Relaxed surfaces of PdMn3 (P63/mmc)

Miller indices refer to the conventional cell with roughly a = 5.5 Å, c = 9.0 Å. A slab's termination, or an adsorbate's site, needn't be the most stable one. Unless it was free, the lattice is the bulk crystal's, which may come from another functional.

A (0001) slab (24 Mn and 8 Pd atoms, net moment 29.1 μB), relaxed in r2SCAN with the first 16 atoms held:
32
Lattice="5.4859 0 0 -2.7492 4.7473 0 0 0 29.9981" pbc="T T F"
Pd 0 0 11.631
Mn 2.743 0 11.631
Mn -1.375 2.374 11.631
Mn 1.368 2.374 11.631
Mn 0.036 1.557 13.876
Pd 2.771 1.565 13.876
Mn 1.407 3.935 13.876
Mn -1.38 3.958 13.876
Pd 0 0 16.122
Mn 2.743 0 16.122
Mn -1.375 2.374 16.122
Mn 1.368 2.374 16.122
Mn 1.329 0.812 18.367
Mn 4.116 0.79 18.367
Pd -0.035 3.182 18.367
Mn 2.7 3.19 18.367
Mn -1.324 2.344 7.111
Mn 1.401 2.355 7.147
Mn 0.045 4.718 7.111
Pd -2.714 4.727 7.208
Mn 1.314 0.827 9.38
Mn 4.097 0.801 9.378
Pd -0.051 3.192 9.392
Mn 2.68 3.196 9.38
Mn -1.358 2.372 20.607
Mn 1.373 2.371 20.621
Pd -2.747 4.746 20.633
Mn 0.004 4.734 20.607
Pd 2.833 1.529 22.759
Mn 0.086 1.535 22.934
Mn -1.302 3.913 22.862
Mn 1.451 3.903 22.934

A (10-11) slab (36 Mn and 12 Pd atoms, net moment 46.5 μB), relaxed in r2SCAN with the first 16 atoms held:
48
Lattice="5.4859 0 0 -2.7492 10.1592 0 0 0 25.4581" pbc="T T F"
Mn 0.049 2.247 11.344
Pd 2.784 2.25 11.337
Mn 1.381 4.613 11.671
Mn 4.124 4.613 11.671
Mn 0.006 9.693 11.671
Pd 2.749 9.693 11.671
Pd -0.022 6.976 12.006
Mn 2.713 6.98 11.999
Mn 1.382 1.15 13.419
Mn 4.169 1.14 13.438
Pd 0.013 3.504 13.77
Mn 2.755 3.504 13.77
Mn -1.362 8.584 13.77
Mn 1.381 8.584 13.77
Mn -1.357 5.858 14.121
Mn 1.342 5.869 14.101
Mn 2.882 4.407 7.03
Mn 0.034 1.743 7.328
Pd 0.141 4.517 7.273
Mn 1.456 6.868 7.416
Mn -1.311 6.848 7.463
Pd 2.784 1.792 7.586
Mn -0.028 9.284 7.619
Pd 2.706 9.212 7.843
Mn 4.157 3.375 9.219
Mn 1.455 3.37 9.251
Mn 1.377 0.654 9.555
Mn 4.13 0.652 9.576
Mn 0.027 5.75 9.581
Pd 2.769 5.73 9.567
Mn -1.409 8.109 9.864
Mn 1.362 8.095 9.884
Pd 0.058 0.016 15.546
Mn 2.819 0 15.561
Mn 1.357 2.372 15.85
Mn 4.135 2.396 15.898
Pd 0.014 7.475 15.889
Mn 2.747 7.474 15.884
Pd 2.664 4.741 16.195
Mn -0.082 4.768 16.193
Mn 1.379 9.034 17.646
Mn -1.345 9.021 17.726
Pd 2.64 1.246 17.885
Mn -1.375 6.304 17.887
Mn -0.11 1.192 18.039
Mn 1.377 6.319 18.033
Mn 1.179 3.557 18.204
Mn 3.901 3.6 18.307

A (10-10) slab (36 Mn and 12 Pd atoms, net moment 45.9 μB), relaxed in r2SCAN with the first 20 atoms held:
48
Lattice="5.4859 0 0 0 8.9818 0 0 0 27.7764" pbc="T T F"
Mn 1.42 6.736 11.142
Mn 4.119 6.736 11.12
Mn 2.713 2.245 11.887
Pd 5.464 2.245 11.895
Mn 1.381 0 12.704
Mn 4.124 0 12.704
Mn 1.381 4.491 12.704
Mn 4.124 4.491 12.704
Mn 0.049 6.736 13.52
Pd 2.784 6.736 13.512
Mn 1.342 2.245 14.265
Mn 4.129 2.245 14.288
Pd 0.013 0 15.077
Mn 2.755 0 15.077
Pd 0.013 4.491 15.077
Mn 2.755 4.491 15.077
Mn 1.382 6.736 15.867
Mn 4.169 6.736 15.889
Pd 2.727 2.245 16.642
Mn 5.462 2.245 16.635
Mn 5.484 2.245 7.079
Pd 2.71 2.245 7.277
Mn 1.42 4.546 7.869
Mn 4.173 4.506 7.946
Mn 1.42 8.927 7.869
Mn 4.173 8.967 7.946
Mn 2.871 6.736 8.732
Pd 0.127 6.736 8.78
Mn 1.352 2.245 9.509
Mn 4.058 2.245 9.498
Mn 0.002 0.002 10.32
Mn 0.002 4.489 10.32
Pd 2.747 4.498 10.328
Pd 2.747 8.975 10.328
Mn 1.387 0.021 17.456
Mn 4.154 0.009 17.469
Mn 1.387 4.47 17.456
Mn 4.154 4.482 17.469
Pd 0.082 6.736 18.261
Mn 2.824 6.736 18.267
Mn 1.311 2.245 19.1
Mn 3.977 2.245 19.072
Pd 2.686 4.551 19.755
Pd 2.686 8.921 19.755
Mn 5.439 4.502 19.892
Mn 5.439 8.97 19.892
Mn 4.12 6.736 20.604
Mn 1.419 6.736 20.722

A (20-21) slab (60 Mn and 20 Pd atoms, net moment 77.9 μB), relaxed in r2SCAN with the first 28 atoms held:
80
Lattice="5.4859 0 0 -2.7492 18.5803 0 0 0 24.8224" pbc="T T F"
Mn 1.375 8.077 10.582
Mn 4.118 8.077 10.582
Pd 0 17.367 10.582
Mn 2.743 17.367 10.582
Pd 0.035 5.7 10.79
Mn 2.785 5.698 10.798
Mn -1.329 14.989 10.793
Mn 1.37 14.995 10.772
Mn 0.006 3.129 11.73
Pd 2.749 3.129 11.73
Mn -1.368 12.419 11.73
Mn 1.375 12.419 11.73
Pd -0.022 0.558 12.669
Mn 2.713 0.56 12.662
Mn -1.407 9.849 12.666
Mn 1.38 9.843 12.687
Mn 0.006 7.471 12.877
Pd 2.749 7.471 12.877
Mn -1.368 16.761 12.877
Mn 1.375 16.761 12.877
Mn 1.42 5.092 13.088
Mn 4.119 5.098 13.067
Pd 0.035 14.383 13.085
Mn 2.785 14.381 13.093
Mn 1.381 2.522 14.025
Mn 4.124 2.522 14.025
Mn 0.006 11.813 14.025
Pd 2.749 11.813 14.025
Mn 2.846 4.159 7.099
Mn -1.29 13.667 7.126
Mn 1.481 13.814 7.226
Pd 0.075 4.38 7.299
Mn -0.039 1.83 7.883
Mn 1.31 11.142 7.94
Pd 2.702 1.757 8.14
Mn -1.415 11.095 8.086
Mn 2.79 8.753 8.235
Mn -1.342 17.995 8.182
Mn 1.418 18.005 8.274
Mn 1.471 6.343 8.416
Pd 0.065 8.758 8.366
Mn 4.245 6.359 8.454
Pd 2.896 15.627 8.518
Mn 0.114 15.658 8.477
Mn 4.122 3.76 9.439
Pd 0.023 13.029 9.422
Mn 2.766 13.008 9.436
Mn 1.385 3.75 9.457
Mn 4.074 1.177 10.341
Mn -0.063 10.488 10.339
Mn 1.344 1.154 10.356
Pd 2.68 10.46 10.371
Pd -0.08 9.248 14.972
Mn 2.645 9.273 14.953
Mn -1.458 18.545 14.951
Mn 1.358 18.53 14.979
Mn 1.387 6.875 15.202
Mn 4.093 6.859 15.156
Mn -0.016 16.14 15.164
Pd 2.736 16.168 15.181
Mn 0.066 4.483 15.398
Pd 2.805 4.47 15.396
Mn -1.35 13.773 15.392
Mn 1.425 13.776 15.404
Pd -0.053 1.949 16.315
Mn 1.354 11.212 16.347
Mn 2.714 1.841 16.433
Mn -1.396 11.158 16.384
Pd -0.131 17.836 17.133
Mn 3.912 8.524 17.188
Mn 1.157 8.611 17.26
Mn 2.612 18.073 17.341
Pd -0.116 6.214 17.394
Mn -1.466 15.572 17.539
Mn 1.314 15.574 17.474
Mn 1.355 3.841 17.643
Mn 2.617 6.185 17.565
Pd 2.794 13.21 17.561
Mn 0.012 13.177 17.747
Mn 4.144 3.84 17.758
